Tetragonal SrCaPBr from first principles

The formula and the starting structure were drawn at random, so another structure may well be more stable.

VASP relaxed the cell in PBEsol, with PBE PAW potentials (P, Ca_sv, Br, Sr_sv), a 450 eV cutoff, Gaussian smearing of 0.1 eV. That geometry also served for the hybrid HSE06 (VASP) and rSCAN (Quantum ESPRESSO). A copy was also relaxed with the machine-learned potential PET-MAD-S 1.6.

Computing times, on virtual CPUs of a shared server
Method | k-points | One run
PBEsol (VASP) | 6×8×8 | not given
rSCAN (Quantum ESPRESSO) | 6×8×8 | 5.3 min on 2 CPUs
HSE06 (VASP) | 4×5×5 | not given
PET-MAD-S 1.6 | n/a | under 1 s on 1 CPU
One run is the wall time to compute the 4-atom cell from scratch, at fixed geometry with those k-points, plus any analysis of its bands, orbitals and charges, which differs between methods.

The formation energy's elemental references include the Br2 molecule and orthorhombic P.

data_SrCaPBr
_symmetry_space_group_name_H-M 'P4/mmm'
_symmetry_Int_Tables_number 123
_cell_length_a 4.336
_cell_length_b 4.336
_cell_length_c 5.854
_cell_angle_alpha 90
_cell_angle_beta 90
_cell_angle_gamma 90
loop_
_atom_site_label
_atom_site_fract_x
_atom_site_fract_y
_atom_site_fract_z
P1 0.5 0.5 0
Ca1 0.5 0.5 0.5
Br1 0 0 0.5
Sr1 0 0 0

Sr has 2 Br at 2.93 and 4 P at 3.07 Å; Ca has 4 Br at 3.07 and 2 P at 2.93 Å.

Property | Method and value
Band gap (eV) | PBEsol gives 0.00, HSE06 gives 0.55, rSCAN gives 0.12
Formation energy (eV/atom) | PBEsol gives −1.494, PET-MAD-S 1.6 gives −1.703
Volume per atom (Å³) | PBEsol gives 27.51, PET-MAD-S 1.6 gives 28.53
Bulk modulus (GPa) | PBEsol gives 42, PET-MAD-S 1.6 gives 42
Shear modulus (GPa) | PBEsol gives 28, PET-MAD-S 1.6 gives 34
Highest TO phonon at Γ (cm⁻¹) | PBEsol gives 211, PET-MAD-S 1.6 gives 219

It has no band gap in PBEsol.

At 0 K, PBEsol finds no imaginary vibration at the zone centre.